Relaxed structures: Fd-3m C(111) on I-42d CuInS2(101)

12 cells of C(111) on 2 of CuInS2(101), with [2-31] along [11-1]; the film is strained by +3.7% and −0.2% in the plane and −0.1% along its normal. The learned potential PET-MAD placed the film on the substrate, for up to three pairs of terminations. DFT then relaxed up to 6 Å on each side of the interface, with the rest of the substrate held and the rest of the film rigid, and the same atoms of each slab alone.

The interface (C168Cu20H12In20S40), relaxed in r2SCAN+rVV10:
260
Lattice="-2.7485 6.1944 0 -8.2456 -6.1944 0 0 0 51.84" pbc="T T F"
S -6.781 -4.136 6.585
S -4.032 2.058 6.585
Cu -8.252 -5.532 7.222
Cu -5.503 0.663 7.222
Cu -7.936 -2.775 7.873
Cu -5.187 3.42 7.873
S -7.004 -0.626 8.052
S -1.507 -0.626 8.052
In -8.35 1.441 8.633
In -2.853 1.441 8.633
S -9.519 -2.957 9.417
S -4.022 -2.957 9.417
In -5.496 -1.04 10.001
In -2.747 5.154 10.001
S -9.6 0.859 10.74
S -4.103 0.859 10.74
Cu -8.233 -3.565 11.223
Cu -5.484 2.629 11.223
S -7.031 -1.709 11.835
S -4.282 4.486 11.835
Cu -8.246 0.145 12.451
Cu -2.748 0.145 12.451
S -6.871 1.927 12.924
S -1.374 1.927 12.924
In -5.497 -2.343 13.682
In -2.748 3.852 13.682
S -9.46 -0.489 14.298
S -3.963 -0.489 14.298
In -8.246 -4.83 14.914
In -5.497 1.364 14.914
S -6.871 -2.906 15.673
S -4.123 3.289 15.673
Cu -8.246 -1.123 16.145
Cu -2.748 -1.123 16.145
S -7.031 0.73 16.761
S -1.534 0.73 16.761
Cu -5.497 -3.61 17.377
Cu -2.748 2.584 17.377
S -9.62 -1.828 17.85
S -4.123 -1.828 17.85
In -8.246 -6.098 18.609
In -5.497 0.097 18.609
S -6.712 -4.244 19.224
S -3.963 1.95 19.224
In -8.246 -2.391 19.84
In -5.497 3.803 19.84
S -6.871 -0.467 20.599
S -1.374 -0.467 20.599
Cu -8.246 1.316 21.072
Cu -2.748 1.316 21.072
S -4.282 -3.025 21.688
S -1.534 3.17 21.688
Cu -5.497 -1.171 22.303
Cu -2.748 5.023 22.303
S -9.62 0.611 22.776
S -4.123 0.611 22.776
In -8.246 -3.659 23.535
In -5.497 2.536 23.535
S -6.712 -1.805 24.151
S -3.963 4.389 24.151
In -8.246 0.048 24.767
In -2.748 0.048 24.767
S -7.097 2.119 25.405
S -1.318 1.974 25.566
Cu -2.613 3.86 26.023
Cu -5.591 -2.232 26.098
Cu -5.444 1.175 26.456
S -4.173 -0.569 26.615
S -9.555 -0.6 26.843
Cu -7.852 -4.823 26.903
S -4.38 3.098 27.302
S -6.834 -3.04 27.808
In -8.152 -1.258 29.076
In -3.79 1.583 29.143
In -4.357 4.666 29.224
S -6.377 0.549 29.433
S -3.995 -0.901 29.528
S -1.231 0.887 29.539
In -5.142 -3.496 29.58
S -2.031 3.659 29.578
C -8.242 -1.181 31.387
C -3.901 -0.723 31.377
C -6.215 0.37 31.362
C -1.761 0.858 31.394
C -4.104 1.891 31.373
C -2.05 3.481 31.404
C -4.354 4.458 31.441
C -5.944 -2.262 31.455
C -8.48 1.416 31.45
C -6.429 2.928 31.453
C -8.012 -3.771 31.555
C -10.523 -0.157 31.586
C -7.178 -4.979 31.8
C -7.401 -2.413 31.801
C -3.266 0.683 31.839
C -3.055 -1.914 31.904
C -9.668 -1.352 31.909
C -5.368 -0.874 31.851
C -0.969 -0.358 31.921
C -7.657 0.186 31.872
C -5.57 1.733 31.852
C -1.202 2.256 31.899
C -3.512 3.267 31.883
C -5.112 -3.442 32.002
C -5.352 -0.862 33.437
C -7.631 0.165 33.446
C -3.274 0.671 33.429
C -5.569 1.704 33.44
C -3.508 3.251 33.446
C -7.189 -5.012 33.496
C -5.112 -3.458 33.504
C -7.405 -2.433 33.469
C -3.063 -1.901 33.461
C -9.688 -1.388 33.475
C -0.999 -0.362 33.483
C -1.228 2.231 33.471
C -4.733 0.503 33.95
C -8.632 -5.178 33.971
C -6.566 -3.631 33.975
C -8.855 -2.595 33.969
C -4.511 -2.072 33.974
C -6.796 -1.042 33.952
C -2.451 -0.529 33.969
C -9.084 -0.015 33.965
C -7.019 1.531 33.977
C -2.673 2.05 33.962
C -4.963 3.085 33.959
C -2.899 4.629 33.971
C -8.63 -5.18 35.51
C -6.569 -3.631 35.51
C -8.859 -2.599 35.51
C -4.507 -2.082 35.51
C -6.798 -1.05 35.51
C -2.446 -0.534 35.51
C -9.088 -0.018 35.51
C -4.736 0.499 35.51
C -7.027 1.531 35.51
C -2.675 2.047 35.51
C -4.965 3.08 35.51
C -2.904 4.628 35.51
C -8.018 -3.801 36.023
C -5.957 -2.252 36.023
C -8.248 -1.22 36.023
C -3.896 -0.704 36.023
C -10.538 -0.187 36.023
C -6.186 0.329 36.023
C -1.834 0.845 36.023
C -8.476 1.361 36.023
C -4.125 1.877 36.023
C -6.415 2.91 36.023
C -2.063 3.426 36.023
C -4.354 4.458 36.023
C -8.019 -3.803 37.562
C -5.958 -2.255 37.562
C -8.248 -1.222 37.562
C -3.896 -0.706 37.562
C -10.539 -0.19 37.562
C -6.187 0.326 37.562
C -1.835 0.843 37.562
C -8.477 1.359 37.562
C -4.125 1.875 37.562
C -6.416 2.907 37.562
C -2.064 3.424 37.562
C -4.354 4.456 37.562
C -7.179 -5.005 38.075
C -5.117 -3.457 38.075
C -7.408 -2.424 38.075
C -3.056 -1.908 38.075
C -9.698 -1.392 38.075
C -5.346 -0.876 38.075
C -0.994 -0.36 38.075
C -7.637 0.157 38.075
C -3.285 0.673 38.075
C -5.575 1.705 38.075
C -1.223 2.221 38.075
C -3.514 3.254 38.075
C -7.179 -5.008 39.615
C -5.118 -3.459 39.615
C -7.408 -2.427 39.615
C -3.057 -1.91 39.615
C -9.699 -1.394 39.615
C -5.347 -0.878 39.615
C -0.995 -0.362 39.615
C -7.638 0.154 39.615
C -3.286 0.671 39.615
C -5.576 1.703 39.615
C -1.224 2.219 39.615
C -3.515 3.252 39.615
C -8.629 -5.177 40.128
C -6.568 -3.629 40.128
C -8.858 -2.596 40.128
C -4.506 -2.08 40.128
C -6.797 -1.048 40.128
C -2.445 -0.532 40.128
C -9.087 -0.015 40.128
C -4.736 0.501 40.128
C -7.026 1.533 40.128
C -2.674 2.049 40.128
C -4.965 3.082 40.128
C -2.903 4.63 40.128
C -8.633 -5.181 41.663
C -6.571 -3.633 41.663
C -8.862 -2.6 41.663
C -4.51 -2.084 41.663
C -6.8 -1.052 41.663
C -2.449 -0.536 41.663
C -9.091 -0.019 41.663
C -4.739 0.497 41.663
C -7.029 1.529 41.663
C -2.678 2.045 41.663
C -4.968 3.078 41.663
C -2.907 4.626 41.663
C -8.022 -3.803 42.174
C -5.961 -2.255 42.174
C -8.251 -1.222 42.174
C -3.899 -0.706 42.174
C -10.542 -0.19 42.174
C -6.19 0.326 42.174
C -1.838 0.842 42.174
C -8.48 1.359 42.174
C -4.128 1.875 42.174
C -6.419 2.907 42.174
C -2.067 3.423 42.174
C -4.357 4.456 42.174
C -8.026 -3.807 43.714
C -5.964 -2.259 43.714
C -8.255 -1.226 43.714
C -3.903 -0.71 43.714
C -10.545 -0.194 43.714
C -6.193 0.322 43.714
C -1.841 0.838 43.714
C -8.484 1.355 43.714
C -4.132 1.871 43.714
C -6.422 2.903 43.714
C -2.071 3.419 43.714
C -4.361 4.452 43.714
C -7.187 -5.013 44.196
C -5.126 -3.464 44.196
C -7.416 -2.432 44.196
C -3.064 -1.916 44.196
C -9.707 -1.4 44.196
C -5.355 -0.883 44.196
C -1.003 -0.367 44.196
C -7.645 0.149 44.196
C -3.293 0.665 44.196
C -5.584 1.698 44.196
C -1.232 2.214 44.196
C -3.522 3.246 44.196
H -7.191 -5.017 45.295
H -5.13 -3.468 45.295
H -7.42 -2.436 45.295
H -3.068 -1.919 45.295
H -9.71 -1.403 45.295
H -5.359 -0.887 45.295
H -1.007 -0.371 45.295
H -7.649 0.145 45.295
H -3.297 0.662 45.295
H -5.588 1.694 45.295
H -1.236 2.21 45.295
H -3.526 3.243 45.295

The strained slab of Fd-3m C(111) alone (C168H12), relaxed in r2SCAN+rVV10:
180
Lattice="-2.7485 6.1944 0 -8.2456 -6.1944 0 0 0 28" pbc="T T F"
C -7.981 -3.736 7.185
C -5.919 -2.19 7.187
C -8.211 -1.156 7.187
C -3.861 -0.642 7.187
C -10.502 -0.123 7.185
C -6.151 0.393 7.185
C -1.799 0.909 7.19
C -8.44 1.426 7.184
C -4.09 1.939 7.19
C -6.381 2.973 7.186
C -2.028 3.491 7.187
C -4.317 4.522 7.187
C -7.146 -4.946 7.454
C -5.084 -3.398 7.455
C -7.374 -2.364 7.456
C -3.023 -1.85 7.455
C -9.666 -1.331 7.452
C -5.316 -0.816 7.456
C -0.962 -0.3 7.456
C -7.605 0.217 7.453
C -3.253 0.73 7.457
C -5.545 1.765 7.458
C -1.19 2.282 7.453
C -3.483 3.312 7.455
C -7.161 -4.971 9.136
C -5.099 -3.421 9.136
C -7.389 -2.389 9.136
C -3.035 -1.877 9.133
C -9.68 -1.356 9.137
C -5.325 -0.841 9.138
C -0.978 -0.327 9.136
C -7.618 0.19 9.136
C -3.265 0.704 9.139
C -5.559 1.739 9.137
C -1.205 2.254 9.137
C -3.493 3.288 9.137
C -8.612 -5.145 9.622
C -6.549 -3.594 9.621
C -8.842 -2.562 9.62
C -4.486 -2.047 9.62
C -6.777 -1.013 9.621
C -2.429 -0.501 9.622
C -9.069 0.019 9.622
C -4.717 0.536 9.622
C -7.011 1.567 9.621
C -2.656 2.081 9.621
C -4.945 3.115 9.621
C -2.885 4.665 9.622
C -8.615 -5.147 11.175
C -6.553 -3.599 11.175
C -8.844 -2.566 11.175
C -4.492 -2.05 11.175
C -6.782 -1.018 11.175
C -2.43 -0.501 11.175
C -9.073 0.015 11.175
C -4.721 0.531 11.175
C -7.011 1.563 11.175
C -2.659 2.08 11.175
C -4.95 3.112 11.175
C -2.889 4.661 11.175
C -8.003 -3.768 11.688
C -5.942 -2.22 11.688
C -8.232 -1.187 11.688
C -3.88 -0.671 11.688
C -10.523 -0.155 11.688
C -6.171 0.361 11.688
C -1.819 0.877 11.688
C -8.461 1.394 11.688
C -4.109 1.91 11.688
C -6.4 2.942 11.688
C -2.048 3.458 11.688
C -4.338 4.491 11.688
C -8.004 -3.771 13.228
C -5.942 -2.222 13.228
C -8.233 -1.19 13.228
C -3.881 -0.673 13.228
C -10.523 -0.157 13.228
C -6.171 0.359 13.228
C -1.82 0.875 13.228
C -8.462 1.391 13.228
C -4.11 1.908 13.228
C -6.401 2.94 13.228
C -2.049 3.456 13.228
C -4.339 4.489 13.228
C -7.163 -4.973 13.741
C -5.102 -3.424 13.741
C -7.392 -2.392 13.741
C -3.04 -1.876 13.741
C -9.683 -1.359 13.741
C -5.331 -0.843 13.741
C -0.979 -0.327 13.741
C -7.621 0.189 13.741
C -3.269 0.705 13.741
C -5.56 1.738 13.741
C -1.208 2.254 13.741
C -3.499 3.286 13.741
C -7.164 -4.975 15.28
C -5.103 -3.426 15.28
C -7.393 -2.394 15.28
C -3.041 -1.878 15.28
C -9.684 -1.362 15.28
C -5.332 -0.845 15.28
C -0.98 -0.329 15.28
C -7.622 0.187 15.28
C -3.27 0.703 15.28
C -5.561 1.735 15.28
C -1.209 2.252 15.28
C -3.499 3.284 15.28
C -8.614 -5.145 15.794
C -6.552 -3.596 15.794
C -8.843 -2.564 15.794
C -4.491 -2.048 15.794
C -6.782 -1.015 15.794
C -2.43 -0.499 15.794
C -9.072 0.017 15.794
C -4.72 0.533 15.794
C -7.011 1.566 15.794
C -2.659 2.082 15.794
C -4.949 3.114 15.794
C -2.888 4.663 15.794
C -8.617 -5.149 17.328
C -6.556 -3.6 17.328
C -8.847 -2.568 17.328
C -4.495 -2.052 17.328
C -6.785 -1.019 17.328
C -2.433 -0.503 17.328
C -9.075 0.013 17.328
C -4.724 0.529 17.328
C -7.014 1.562 17.328
C -2.662 2.078 17.328
C -4.953 3.11 17.328
C -2.891 4.659 17.328
C -8.007 -3.771 17.84
C -5.945 -2.222 17.84
C -8.236 -1.19 17.84
C -3.884 -0.674 17.84
C -10.526 -0.158 17.84
C -6.174 0.359 17.84
C -1.823 0.875 17.84
C -8.465 1.391 17.84
C -4.113 1.907 17.84
C -6.403 2.94 17.84
C -2.052 3.456 17.84
C -4.342 4.488 17.84
C -8.01 -3.775 19.379
C -5.949 -2.226 19.379
C -8.239 -1.194 19.379
C -3.887 -0.678 19.379
C -10.53 -0.162 19.379
C -6.178 0.355 19.379
C -1.826 0.871 19.379
C -8.468 1.387 19.379
C -4.117 1.903 19.379
C -6.407 2.936 19.379
C -2.055 3.452 19.379
C -4.346 4.484 19.379
C -7.172 -4.98 19.861
C -5.11 -3.432 19.861
C -7.401 -2.399 19.861
C -3.049 -1.883 19.861
C -9.691 -1.367 19.861
C -5.339 -0.851 19.861
C -0.987 -0.335 19.861
C -7.63 0.182 19.861
C -3.278 0.698 19.861
C -5.568 1.73 19.861
C -1.216 2.246 19.861
C -3.507 3.279 19.861
H -7.176 -4.984 20.96
H -5.114 -3.436 20.96
H -7.405 -2.403 20.96
H -3.053 -1.887 20.96
H -9.695 -1.371 20.96
H -5.343 -0.855 20.96
H -0.991 -0.338 20.96
H -7.634 0.178 20.96
H -3.282 0.694 20.96
H -5.572 1.726 20.96
H -1.22 2.243 20.96
H -3.511 3.275 20.96

The interface (C168Cu20H12In20S40), relaxed in r2SCAN+rVV10:
260
Lattice="-2.7485 6.1944 0 -8.2456 -6.1944 0 0 0 53.76" pbc="T T F"
S -6.893 -0.528 7.351
S -1.396 -0.528 7.351
S -9.383 -2.906 8.552
S -3.886 -2.906 8.552
In -7.856 1.217 8.636
In -2.358 1.217 8.636
In -5.48 -1.175 9.217
In -2.731 5.019 9.217
S -9.729 0.827 10.134
S -4.232 0.827 10.134
Cu -8.348 -3.522 10.492
Cu -5.6 2.673 10.492
S -7.009 -1.733 11.136
S -4.26 4.461 11.136
Cu -8.227 0.115 11.738
Cu -2.73 0.115 11.738
S -6.885 1.922 12.248
S -1.388 1.922 12.248
In -5.497 -2.343 12.996
In -2.748 3.852 12.996
S -9.46 -0.489 13.611
S -3.963 -0.489 13.611
In -8.246 -4.83 14.227
In -5.497 1.364 14.227
S -6.871 -2.906 14.986
S -4.123 3.289 14.986
Cu -8.246 -1.123 15.459
Cu -2.748 -1.123 15.459
S -7.031 0.73 16.074
S -1.534 0.73 16.074
Cu -5.497 -3.61 16.69
Cu -2.748 2.584 16.69
S -9.62 -1.828 17.163
S -4.123 -1.828 17.163
In -8.246 -6.098 17.922
In -5.497 0.097 17.922
S -6.712 -4.244 18.538
S -3.963 1.95 18.538
In -8.246 -2.391 19.153
In -5.497 3.803 19.153
S -6.871 -0.467 19.912
S -1.374 -0.467 19.912
Cu -8.246 1.316 20.385
Cu -2.748 1.316 20.385
S -4.282 -3.025 21.001
S -1.534 3.17 21.001
Cu -5.497 -1.171 21.617
Cu -2.748 5.023 21.617
S -9.62 0.611 22.089
S -4.123 0.611 22.089
In -8.246 -3.659 22.848
In -5.497 2.536 22.848
S -6.712 -1.805 23.464
S -3.963 4.389 23.464
In -8.246 0.048 24.08
In -2.748 0.048 24.08
S -6.871 1.973 24.839
S -1.374 1.973 24.839
Cu -5.497 -2.439 25.311
Cu -2.748 3.755 25.311
S -9.78 -0.586 25.927
S -4.282 -0.586 25.927
Cu -8.122 -4.829 26.521
Cu -5.411 1.32 26.494
S -4.133 3.128 27.033
S -6.699 -3.209 27.141
In -8.041 -1.26 27.587
In -2.894 -1.264 27.881
S -1.316 0.679 28.24
S -6.574 0.623 28.375
In -2.443 2.799 28.85
S -9.735 -1.238 29.501
S -4.328 -1.981 29.83
In -7.865 1.671 30.241
Cu -5.564 0.111 30.406
Cu -7.712 -1.54 30.49
Cu -1.033 0.679 30.46
S -7.546 -3.869 30.617
S -4.057 2.008 30.631
Cu -5.128 4.196 30.937
C -5.621 0.204 32.436
C -1.264 0.745 32.42
C -7.455 -3.907 32.467
C -7.657 -1.321 32.454
C -3.296 -0.851 32.526
C -7.896 1.256 32.467
C -3.595 1.788 32.454
C -3.815 4.365 32.503
C -5.387 -2.364 32.602
C -9.97 -0.298 32.605
C -5.843 2.805 32.642
C -1.499 3.325 32.585
C -9.135 -1.503 32.838
C -8.918 -4.076 32.947
C -4.772 -1.003 32.877
C -7.065 0.046 32.935
C -2.714 0.554 32.881
C -9.35 1.07 32.937
C -7.294 2.643 32.914
C -2.952 3.162 32.919
C -3.183 5.735 32.92
C -6.836 -2.525 32.96
C -5.03 1.58 32.982
C -5.229 4.166 33.084
C -8.903 -4.091 34.522
C -6.853 -2.542 34.53
C -9.146 -1.509 34.538
C -4.778 -0.995 34.528
C -7.075 0.044 34.51
C -2.726 0.566 34.5
C -9.363 1.082 34.525
C -5.008 1.577 34.539
C -2.958 3.139 34.527
C -3.188 5.727 34.53
C -7.294 2.634 34.554
C -5.234 4.166 34.59
C -8.066 -5.292 35.032
C -6.005 -3.738 35.033
C -8.302 -2.715 35.027
C -3.942 -2.192 35.048
C -6.238 -1.164 35.025
C -1.886 -0.638 35.04
C -8.526 -0.126 35.021
C -4.167 0.38 35.028
C -6.461 1.414 35.033
C -2.111 1.938 35.023
C -2.349 4.519 35.021
C -4.399 2.96 35.055
C -8.07 -5.296 36.578
C -6.009 -3.747 36.578
C -8.299 -2.715 36.578
C -3.947 -2.199 36.578
C -6.238 -1.166 36.578
C -1.886 -0.65 36.578
C -8.528 -0.134 36.578
C -4.176 0.382 36.578
C -6.467 1.415 36.578
C -2.115 1.931 36.578
C -4.406 2.963 36.578
C -2.344 4.512 36.578
C -7.459 -3.917 37.092
C -5.397 -2.368 37.092
C -7.688 -1.336 37.092
C -3.336 -0.82 37.092
C -9.978 -0.304 37.092
C -5.626 0.212 37.092
C -1.274 0.729 37.092
C -7.917 1.245 37.092
C -3.565 1.761 37.092
C -5.855 2.793 37.092
C -1.504 3.31 37.092
C -3.794 4.342 37.092
C -7.459 -3.919 38.631
C -5.398 -2.371 38.631
C -7.688 -1.338 38.631
C -3.337 -0.822 38.631
C -9.979 -0.306 38.631
C -5.627 0.21 38.631
C -1.275 0.726 38.631
C -7.918 1.243 38.631
C -3.566 1.759 38.631
C -5.856 2.791 38.631
C -1.504 3.307 38.631
C -3.795 4.34 38.631
C -8.909 -4.089 39.144
C -6.848 -2.541 39.144
C -9.138 -1.508 39.144
C -4.786 -0.992 39.144
C -7.077 0.04 39.144
C -2.725 0.557 39.144
C -9.367 1.073 39.144
C -5.016 1.589 39.144
C -7.306 2.621 39.144
C -2.954 3.138 39.144
C -5.245 4.17 39.144
C -3.183 5.719 39.144
C -8.91 -4.091 40.683
C -6.849 -2.543 40.683
C -9.139 -1.51 40.683
C -4.787 -0.994 40.683
C -7.078 0.038 40.683
C -2.726 0.554 40.683
C -9.368 1.071 40.683
C -5.016 1.587 40.683
C -7.307 2.619 40.683
C -2.955 3.135 40.683
C -5.245 4.168 40.683
C -3.184 5.716 40.683
C -8.069 -5.294 41.197
C -6.008 -3.745 41.197
C -8.298 -2.713 41.197
C -3.947 -2.196 41.197
C -6.237 -1.164 41.197
C -1.885 -0.648 41.197
C -8.527 -0.132 41.197
C -4.176 0.385 41.197
C -6.466 1.417 41.197
C -2.114 1.933 41.197
C -4.405 2.966 41.197
C -2.343 4.514 41.197
C -8.073 -5.298 42.731
C -6.012 -3.749 42.731
C -8.302 -2.717 42.731
C -3.95 -2.2 42.731
C -6.241 -1.168 42.731
C -1.889 -0.652 42.731
C -8.531 -0.136 42.731
C -4.179 0.381 42.731
C -6.47 1.413 42.731
C -2.118 1.929 42.731
C -4.408 2.962 42.731
C -2.347 4.51 42.731
C -7.462 -3.92 43.243
C -5.401 -2.371 43.243
C -7.691 -1.339 43.243
C -3.34 -0.823 43.243
C -9.982 -0.306 43.243
C -5.63 0.21 43.243
C -1.278 0.726 43.243
C -7.92 1.242 43.243
C -3.569 1.759 43.243
C -5.859 2.791 43.243
C -1.507 3.307 43.243
C -3.798 4.339 43.243
C -7.466 -3.924 44.782
C -5.404 -2.375 44.782
C -7.695 -1.343 44.782
C -3.343 -0.826 44.782
C -9.985 -0.31 44.782
C -5.633 0.206 44.782
C -1.282 0.722 44.782
C -7.924 1.238 44.782
C -3.572 1.755 44.782
C -5.863 2.787 44.782
C -1.511 3.303 44.782
C -3.801 4.335 44.782
C -8.918 -4.097 45.265
C -6.856 -2.548 45.265
C -9.147 -1.516 45.265
C -4.795 -1 45.265
C -7.085 0.033 45.265
C -2.733 0.549 45.265
C -9.376 1.065 45.265
C -5.024 1.581 45.265
C -7.314 2.614 45.265
C -2.962 3.13 45.265
C -5.253 4.162 45.265
C -3.192 5.711 45.265
H -8.921 -4.1 46.364
H -6.86 -2.552 46.364
H -9.151 -1.519 46.364
H -4.799 -1.003 46.364
H -7.089 0.029 46.364
H -2.737 0.545 46.364
H -9.38 1.061 46.364
H -5.028 1.578 46.364
H -7.318 2.61 46.364
H -2.966 3.126 46.364
H -5.257 4.159 46.364
H -3.195 5.707 46.364
